Relaxed structures from a DFT study of interstitial F at the 30° Shockley partial in Ge (Fd-3m)

They can include metastable forms and reference structures, such as a clean host or a free molecule. Learned potentials proposed many of the starting structures, and made any amorphous part.

The defect in the dipole's cell (FGe576, charge +3), relaxed in r2SCAN:
577
Lattice="21.4749 -19.7064 0.976 20.3655 19.7064 -0.8394 0 0 16.0607" pbc="T T T"
Ge 12.513 9.418 -0.338
Ge 28.772 10.249 -0.291
Ge 17.22 6.142 -0.168
Ge 26.492 6.963 -0.193
Ge 19.522 9.415 -0.157
Ge 26.47 9.415 -0.205
Ge 14.852 10.226 -0.218
Ge 21.841 10.232 -0.155
Ge 14.882 12.696 -0.19
Ge 24.164 13.513 -0.154
Ge 21.939 2.86 -0.056
Ge 17.275 3.683 -0.097
Ge 24.242 3.684 -0.082
Ge 24.186 6.141 -0.142
Ge 19.541 6.955 -0.14
Ge 21.851 12.692 -0.124
Ge 17.22 13.508 -0.129
Ge 24.205 15.972 -0.083
Ge 17.286 15.969 -0.044
Ge 19.623 16.804 -0.028
Ge 19.748 -0.416 0.083
Ge 15.194 0.404 0.072
Ge 22.051 0.402 0.059
Ge 12.929 -0.428 0.152
Ge 12.967 -2.899 0.285
Ge 26.882 -2.871 0.278
Ge 29.328 -6.957 0.432
Ge 10.745 -6.3 0.456
Ge 31.664 -6.107 0.535
Ge 10.736 -3.893 0.454
Ge 31.67 -3.614 0.487
Ge 8.408 -7.023 0.573
Ge 6.138 -2.891 0.691
Ge 34.04 -2.842 0.883
Ge 6.205 -0.406 0.863
Ge 3.947 0.431 0.966
Ge 41.313 -0.431 1.114
Ge 39.035 0.416 1.187
Ge 4.235 2.888 1.203
Ge 6.602 3.688 1.278
Ge 34.264 -0.392 1.353
Ge 6.649 6.155 1.371
Ge 34.569 3.776 1.504
Ge 34.59 6.216 1.547
Ge 8.998 6.937 1.581
Ge 11.347 10.26 1.642
Ge 32.263 3.014 1.735
Ge 13.709 6.134 1.744
Ge 29.943 7.042 1.691
Ge 29.936 9.475 1.701
Ge 9.595 -0.65 1.787
Ge 11.432 2.811 1.751
Ge 13.752 3.669 1.83
Ge 27.658 6.166 1.809
Ge 16.038 6.951 1.825
Ge 16.029 9.415 1.803
Ge 18.356 10.229 1.849
Ge 25.309 10.229 1.811
Ge 25.31 12.681 1.836
Ge 18.453 2.862 1.935
Ge 25.407 2.869 1.931
Ge 20.766 3.679 1.939
Ge 27.698 3.71 1.871
Ge 20.707 6.138 1.877
Ge 23.02 6.955 1.865
Ge 22.998 9.412 1.851
Ge 18.377 12.692 1.881
Ge 20.701 13.512 1.893
Ge 23.078 16.805 1.948
Ge 30.087 -0.4 2.043
Ge 25.522 0.412 2.041
Ge 20.758 15.972 1.973
Ge 16.282 -0.418 2.131
Ge 23.231 -0.419 2.071
Ge 11.744 0.385 2.132
Ge 18.584 0.406 2.088
Ge 18.778 -16.816 2.203
Ge 21.096 -15.985 2.175
Ge 21.065 -3.69 2.213
Ge 16.42 -2.875 2.226
Ge 23.377 -2.875 2.219
Ge 21.146 -13.525 2.257
Ge 16.532 -12.683 2.313
Ge 23.471 -12.709 2.269
Ge 16.529 -10.231 2.338
Ge 23.485 -10.245 2.303
Ge 18.841 -9.419 2.299
Ge 25.814 -9.435 2.349
Ge 18.814 -6.962 2.285
Ge 25.799 -6.97 2.328
Ge 14.173 -6.161 2.348
Ge 21.128 -6.149 2.274
Ge 14.125 -3.706 2.291
Ge 28.08 -3.687 2.327
Ge 28.128 -6.153 2.41
Ge 9.578 -3.006 2.428
Ge 30.401 -2.829 2.41
Ge 32.237 0.65 2.354
Ge 30.493 -10.284 2.513
Ge 11.894 -9.451 2.46
Ge 11.879 -7.013 2.479
Ge 32.845 -6.961 2.576
Ge 7.251 -6.214 2.599
Ge 7.273 -3.775 2.645
Ge 35.192 -6.175 2.78
Ge 7.572 0.378 2.795
Ge 35.244 -3.708 2.868
Ge 37.61 -2.902 2.942
Ge 2.847 -0.428 2.97
Ge 0.569 0.416 3.035
Ge 37.898 -0.444 3.17
Ge 35.641 0.401 3.268
Ge 7.799 2.824 3.27
Ge 35.706 2.886 3.452
Ge 10.175 6.078 3.624
Ge 33.431 7.019 3.571
Ge 10.17 3.583 3.685
Ge 31.096 3.896 3.697
Ge 31.091 6.304 3.694
Ge 12.509 6.932 3.725
Ge 12.515 9.415 3.678
Ge 28.777 10.26 3.731
Ge 26.493 6.976 3.821
Ge 26.471 9.428 3.811
Ge 14.852 10.229 3.797
Ge 14.878 12.699 3.823
Ge 14.946 2.854 3.883
Ge 28.867 2.895 3.868
Ge 17.269 3.676 3.923
Ge 24.241 3.688 3.932
Ge 17.214 6.137 3.851
Ge 24.189 6.145 3.874
Ge 19.537 6.952 3.878
Ge 19.522 9.414 3.861
Ge 21.842 10.231 3.863
Ge 21.858 12.693 3.893
Ge 17.215 13.508 3.889
Ge 24.175 13.513 3.862
Ge 24.226 15.974 3.93
Ge 28.9 0.424 4.008
Ge 21.939 2.863 3.959
Ge 17.276 15.97 3.974
Ge 19.609 16.803 3.991
Ge 19.777 -0.414 4.09
Ge 26.635 -0.417 4.085
Ge 15.074 0.402 4.122
Ge 22.071 0.406 4.068
Ge 22.232 -16.817 4.176
Ge 17.642 -15.979 4.228
Ge 24.566 -15.986 4.195
Ge 17.591 -3.694 4.235
Ge 24.557 -3.697 4.249
Ge 19.894 -2.871 4.208
Ge 12.764 -0.452 4.23
Ge 17.678 -13.52 4.301
Ge 24.626 -13.524 4.281
Ge 19.993 -12.701 4.271
Ge 26.964 -12.715 4.344
Ge 19.998 -10.24 4.304
Ge 22.318 -9.428 4.306
Ge 15.345 -6.967 4.344
Ge 22.295 -6.967 4.291
Ge 24.617 -6.157 4.319
Ge 17.652 -6.149 4.292
Ge 12.969 -2.899 4.308
Ge 26.872 -2.866 4.291
Ge 13.068 -10.255 4.434
Ge 26.989 -10.245 4.37
Ge 15.369 -9.418 4.354
Ge 29.335 -6.953 4.442
Ge 29.328 -9.436 4.491
Ge 10.697 -6.165 4.482
Ge 31.674 -6.103 4.54
Ge 10.679 -3.704 4.487
Ge 31.688 -3.61 4.476
Ge 8.399 -7.004 4.596
Ge 6.184 -2.926 4.701
Ge 6.401 -0.459 4.819
Ge 34.078 -2.866 4.87
Ge 4.098 0.407 4.942
Ge 32.312 0.643 4.936
Ge 34.451 -0.431 5.235
Ge 41.25 -0.432 5.158
Ge 38.972 0.415 5.225
Ge 4.258 2.877 5.211
Ge 6.617 3.68 5.276
Ge 6.659 6.15 5.375
Ge 34.592 3.784 5.475
Ge 32.296 3.002 5.593
Ge 34.598 6.221 5.55
Ge 9.003 6.936 5.591
Ge 29.939 7.045 5.724
Ge 29.935 9.476 5.729
Ge 11.346 10.262 5.656
Ge 11.4 2.794 5.782
Ge 13.698 6.122 5.766
Ge 27.653 6.168 5.823
Ge 16.03 6.946 5.842
Ge 16.024 9.412 5.818
Ge 25.308 10.225 5.831
Ge 30.261 -0.373 5.925
Ge 25.402 2.871 5.947
Ge 13.734 3.651 5.852
Ge 27.693 3.713 5.864
Ge 20.71 6.138 5.894
Ge 23.023 6.954 5.882
Ge 22.997 9.41 5.868
Ge 18.354 10.227 5.865
Ge 18.377 12.691 5.895
Ge 25.305 12.676 5.861
Ge 20.702 13.513 5.907
Ge 18.458 2.863 5.951
Ge 20.769 3.68 5.957
Ge 20.761 15.974 5.984
Ge 23.083 16.808 5.956
Ge 16.32 -0.419 6.103
Ge 23.205 -0.42 6.105
Ge 18.611 0.408 6.08
Ge 25.488 0.413 6.072
Ge 18.768 -16.817 6.217
Ge 21.088 -15.983 6.194
Ge 21.062 -3.691 6.23
Ge 16.425 -2.876 6.234
Ge 23.373 -2.875 6.235
Ge 21.142 -13.522 6.273
Ge 16.538 -12.678 6.319
Ge 23.467 -12.702 6.287
Ge 23.486 -10.239 6.318
Ge 18.842 -9.417 6.315
Ge 18.812 -6.961 6.304
Ge 25.808 -6.961 6.341
Ge 21.126 -6.149 6.292
Ge 14.131 -3.71 6.312
Ge 28.1 -3.668 6.331
Ge 11.574 0.359 6.255
Ge 16.531 -10.228 6.352
Ge 11.895 -9.455 6.443
Ge 25.817 -9.428 6.365
Ge 11.884 -7.019 6.441
Ge 14.178 -6.164 6.356
Ge 28.14 -6.139 6.418
Ge 30.434 -2.809 6.396
Ge 30.495 -10.285 6.526
Ge 32.841 -6.96 6.588
Ge 7.244 -6.22 6.632
Ge 9.547 -2.996 6.578
Ge 7.252 -3.783 6.702
Ge 35.188 -6.179 6.798
Ge 35.238 -3.713 6.885
Ge 2.894 -0.424 6.935
Ge 7.392 0.417 6.92
Ge 37.595 -2.899 6.962
Ge 0.601 0.416 7.015
Ge 37.8 -0.432 7.209
Ge 9.529 -0.645 7.252
Ge 35.523 0.444 7.285
Ge 7.765 2.848 7.305
Ge 35.679 2.913 7.457
Ge 31.128 3.765 7.64
Ge 10.165 6.085 7.644
Ge 33.434 7.025 7.576
Ge 10.153 3.592 7.707
Ge 31.127 6.212 7.678
Ge 12.503 6.936 7.742
Ge 12.512 9.419 7.693
Ge 26.492 6.963 7.84
Ge 26.47 9.415 7.829
Ge 14.851 10.229 7.813
Ge 28.773 10.248 7.755
Ge 14.878 12.7 7.838
Ge 29.008 0.446 7.907
Ge 14.959 2.853 7.895
Ge 28.86 2.901 7.863
Ge 17.275 3.683 7.936
Ge 17.219 6.143 7.866
Ge 24.186 6.141 7.893
Ge 19.541 6.955 7.893
Ge 19.521 9.416 7.877
Ge 21.84 10.232 7.879
Ge 21.85 12.693 7.91
Ge 17.216 13.513 7.903
Ge 24.164 13.513 7.88
Ge 26.719 -0.418 8.045
Ge 21.94 2.86 7.978
Ge 24.243 3.684 7.951
Ge 17.278 15.976 7.987
Ge 24.204 15.972 7.951
Ge 19.616 16.806 8.004
Ge 19.748 -0.415 8.123
Ge 15.194 0.404 8.105
Ge 22.051 0.403 8.103
Ge 22.236 -16.818 8.186
Ge 17.63 -15.979 8.242
Ge 24.572 -15.99 8.2
Ge 19.89 -2.872 8.226
Ge 12.929 -0.428 8.184
Ge 17.671 -13.518 8.314
Ge 24.63 -13.527 8.289
Ge 19.989 -12.702 8.287
Ge 20 -10.241 8.319
Ge 22.32 -9.426 8.322
Ge 22.3 -6.964 8.305
Ge 24.624 -6.152 8.331
Ge 17.642 -6.148 8.309
Ge 17.585 -3.69 8.252
Ge 24.565 -3.691 8.26
Ge 12.967 -2.899 8.317
Ge 26.887 -2.868 8.296
Ge 26.969 -12.724 8.353
Ge 26.99 -10.251 8.383
Ge 13.052 -10.236 8.447
Ge 15.364 -9.423 8.369
Ge 15.334 -6.971 8.362
Ge 29.327 -9.439 8.504
Ge 29.33 -6.955 8.456
Ge 10.745 -6.3 8.489
Ge 10.737 -3.893 8.487
Ge 31.672 -3.613 8.481
Ge 8.409 -7.024 8.614
Ge 31.668 -6.108 8.555
Ge 6.138 -2.891 8.726
Ge 34.052 -2.878 8.884
Ge 6.204 -0.406 8.9
Ge 3.946 0.431 9.004
Ge 41.277 -0.427 9.152
Ge 38.984 0.416 9.216
Ge 4.234 2.888 9.236
Ge 34.354 -0.432 9.251
Ge 6.602 3.689 9.31
Ge 6.649 6.156 9.401
Ge 34.591 3.787 9.5
Ge 34.595 6.225 9.563
Ge 8.997 6.939 9.611
Ge 32.203 0.645 9.722
Ge 32.271 3.07 9.658
Ge 29.967 6.995 9.718
Ge 29.948 9.441 9.734
Ge 11.345 10.264 9.673
Ge 9.597 -0.651 9.82
Ge 11.431 2.811 9.782
Ge 13.708 6.135 9.776
Ge 27.668 6.157 9.837
Ge 16.026 9.419 9.834
Ge 25.31 10.227 9.845
Ge 13.751 3.67 9.861
Ge 27.712 3.7 9.886
Ge 20.708 6.137 9.91
Ge 16.036 6.955 9.856
Ge 23.022 6.953 9.899
Ge 22.998 9.41 9.884
Ge 18.353 10.233 9.88
Ge 18.372 12.696 9.913
Ge 25.311 12.679 9.869
Ge 20.697 13.515 9.925
Ge 30.044 -0.438 9.968
Ge 18.454 2.862 9.968
Ge 25.419 2.864 9.959
Ge 20.767 3.678 9.973
Ge 20.752 15.976 10.005
Ge 23.072 16.807 9.979
Ge 23.264 -0.417 10.104
Ge 18.584 0.406 10.124
Ge 25.573 0.408 10.066
Ge 18.762 -16.816 10.229
Ge 21.086 -15.987 10.206
Ge 21.07 -3.688 10.243
Ge 23.385 -2.874 10.248
Ge 16.282 -0.42 10.165
Ge 11.744 0.385 10.164
Ge 21.142 -13.526 10.286
Ge 16.537 -12.68 10.336
Ge 23.468 -12.71 10.299
Ge 23.484 -10.245 10.333
Ge 18.843 -9.417 10.328
Ge 18.816 -6.96 10.314
Ge 21.131 -6.147 10.304
Ge 14.125 -3.709 10.322
Ge 28.082 -3.69 10.35
Ge 16.42 -2.877 10.257
Ge 16.53 -10.229 10.366
Ge 25.814 -9.435 10.378
Ge 25.8 -6.97 10.357
Ge 14.172 -6.164 10.379
Ge 28.131 -6.156 10.436
Ge 30.413 -2.848 10.416
Ge 30.492 -10.282 10.543
Ge 11.897 -9.46 10.488
Ge 11.88 -7.02 10.509
Ge 9.579 -3.007 10.46
Ge 32.839 -6.956 10.605
Ge 7.252 -6.215 10.636
Ge 7.274 -3.776 10.679
Ge 35.187 -6.175 10.813
Ge 7.576 0.379 10.827
Ge 35.235 -3.706 10.902
Ge 37.593 -2.896 10.974
Ge 2.831 -0.427 11.003
Ge 0.546 0.418 11.068
Ge 37.807 -0.427 11.203
Ge 35.525 0.438 11.309
Ge 7.8 2.826 11.301
Ge 35.674 2.913 11.485
Ge 33.442 7.004 11.601
F 32.266 0.548 11.678
Ge 10.171 3.585 11.715
Ge 31.118 3.792 11.725
Ge 10.174 6.08 11.655
Ge 31.122 6.229 11.723
Ge 12.513 9.42 11.709
Ge 12.508 6.936 11.755
Ge 26.476 9.419 11.841
Ge 14.849 10.234 11.829
Ge 28.786 10.24 11.761
Ge 14.945 2.854 11.913
Ge 28.864 2.888 11.9
Ge 17.213 6.138 11.881
Ge 24.196 6.14 11.904
Ge 19.536 6.953 11.908
Ge 26.503 6.966 11.851
Ge 19.521 9.414 11.89
Ge 21.84 10.232 11.892
Ge 14.872 12.706 11.859
Ge 21.857 12.694 11.921
Ge 17.209 13.515 11.92
Ge 24.174 13.514 11.891
Ge 28.997 0.432 12.029
Ge 21.948 2.861 11.989
Ge 17.268 3.676 11.953
Ge 24.253 3.682 11.963
Ge 17.265 15.979 12.008
Ge 24.225 15.975 11.959
Ge 19.6 16.807 12.022
Ge 19.791 -0.415 12.12
Ge 26.708 -0.42 12.117
Ge 22.091 0.405 12.098
Ge 22.222 -16.817 12.207
Ge 24.56 -15.987 12.225
Ge 19.897 -2.872 12.238
Ge 15.071 0.401 12.152
Ge 17.627 -15.98 12.259
Ge 17.67 -13.519 12.331
Ge 24.623 -13.524 12.311
Ge 19.988 -12.703 12.301
Ge 19.997 -10.241 12.334
Ge 22.318 -9.428 12.336
Ge 22.297 -6.966 12.321
Ge 17.652 -6.151 12.323
Ge 24.62 -6.156 12.349
Ge 17.592 -3.695 12.265
Ge 24.564 -3.694 12.279
Ge 12.969 -2.901 12.338
Ge 26.886 -2.874 12.323
Ge 12.763 -0.454 12.261
Ge 26.962 -12.715 12.374
Ge 26.987 -10.245 12.401
Ge 15.369 -9.425 12.385
Ge 15.344 -6.972 12.374
Ge 13.068 -10.266 12.464
Ge 29.327 -9.436 12.522
Ge 29.332 -6.952 12.474
Ge 10.699 -6.171 12.512
Ge 10.68 -3.708 12.517
Ge 31.673 -3.6 12.515
Ge 8.404 -7.018 12.626
Ge 31.67 -6.099 12.573
Ge 6.183 -2.923 12.729
Ge 6.401 -0.456 12.846
Ge 34.065 -2.878 12.917
Ge 4.098 0.409 12.966
Ge 41.21 -0.425 13.187
Ge 4.257 2.878 13.239
Ge 38.915 0.419 13.262
Ge 6.616 3.681 13.305
Ge 34.487 -0.459 13.365
Ge 6.658 6.151 13.405
Ge 34.602 3.797 13.538
Ge 32.334 0.639 13.628
Ge 34.602 6.232 13.595
Ge 9.003 6.938 13.621
Ge 32.294 3.067 13.737
Ge 11.345 10.266 13.688
Ge 11.4 2.794 13.811
Ge 13.697 6.123 13.795
Ge 29.962 7 13.757
Ge 16.024 9.413 13.847
Ge 29.946 9.444 13.755
Ge 13.734 3.651 13.881
Ge 27.704 3.703 13.91
Ge 20.711 6.137 13.921
Ge 27.663 6.158 13.855
Ge 16.029 6.946 13.871
Ge 23.024 6.952 13.908
Ge 22.998 9.409 13.895
Ge 18.353 10.228 13.892
Ge 25.309 10.224 13.858
Ge 18.377 12.692 13.922
Ge 25.305 12.675 13.888
Ge 20.701 13.514 13.934
Ge 18.459 2.862 13.978
Ge 25.412 2.865 13.98
Ge 20.771 3.679 13.983
Ge 20.76 15.975 14.01
Ge 23.083 16.809 13.982
Ge 16.32 -0.421 14.129
Ge 23.235 -0.42 14.131
Ge 30.168 -0.413 14.09
Ge 18.612 0.406 14.104
Ge 25.533 0.408 14.106
Ge 21.076 -15.986 14.225
Ge 18.75 -16.816 14.253
Ge 21.136 -13.525 14.304
Ge 23.462 -12.705 14.317
Ge 23.483 -10.242 14.349
Ge 18.844 -9.416 14.347
Ge 18.814 -6.96 14.334
Ge 21.128 -6.148 14.322
Ge 14.131 -3.712 14.342
Ge 21.066 -3.69 14.26
Ge 16.425 -2.878 14.263
Ge 23.379 -2.875 14.265
Ge 11.573 0.359 14.284
Ge 16.542 -12.676 14.357
Ge 16.532 -10.226 14.385
Ge 25.813 -9.432 14.396
Ge 25.802 -6.967 14.374
Ge 14.178 -6.168 14.386
Ge 28.089 -3.684 14.372
Ge 11.898 -9.463 14.474
Ge 11.884 -7.025 14.47
Ge 28.134 -6.151 14.454
Ge 30.424 -2.846 14.461
Ge 30.493 -10.283 14.557
Ge 32.837 -6.954 14.625
Ge 9.547 -2.996 14.607
Ge 7.244 -6.22 14.655
Ge 7.252 -3.783 14.728
Ge 35.183 -6.173 14.84
Ge 35.226 -3.703 14.943
Ge 7.393 0.418 14.946
Ge 37.588 -2.896 15.004
Ge 2.894 -0.423 14.954
Ge 0.602 0.417 15.03
Ge 9.528 -0.645 15.279
Ge 37.789 -0.431 15.286
Ge 7.765 2.849 15.333
Ge 35.507 0.444 15.434
Ge 35.677 2.917 15.524
Ge 33.433 7.025 15.624
Ge 10.153 3.592 15.737
Ge 10.166 6.085 15.674
Ge 31.128 3.768 15.783
Ge 31.125 6.214 15.755
Ge 12.504 6.935 15.771
Ge 14.959 2.853 15.924
Ge 28.857 2.9 15.922
Ge 26.712 -0.419 16.121
Ge 28.995 0.448 16.06
Ge 22.235 -16.817 16.212
Ge 24.572 -15.99 16.227
Ge 17.629 -15.978 16.286
Ge 24.629 -13.528 16.318
Ge 19.988 -12.702 16.321
Ge 22.299 -6.966 16.337
Ge 17.642 -6.148 16.34
Ge 17.585 -3.69 16.281
Ge 24.562 -3.693 16.294
Ge 19.89 -2.872 16.254
Ge 17.671 -13.518 16.353
Ge 26.968 -12.724 16.383
Ge 26.989 -10.252 16.414
Ge 19.999 -10.241 16.351
Ge 15.365 -9.423 16.403
Ge 22.319 -9.427 16.353
Ge 15.334 -6.971 16.393
Ge 24.621 -6.154 16.365
Ge 13.052 -10.235 16.483
Ge 29.326 -9.44 16.537
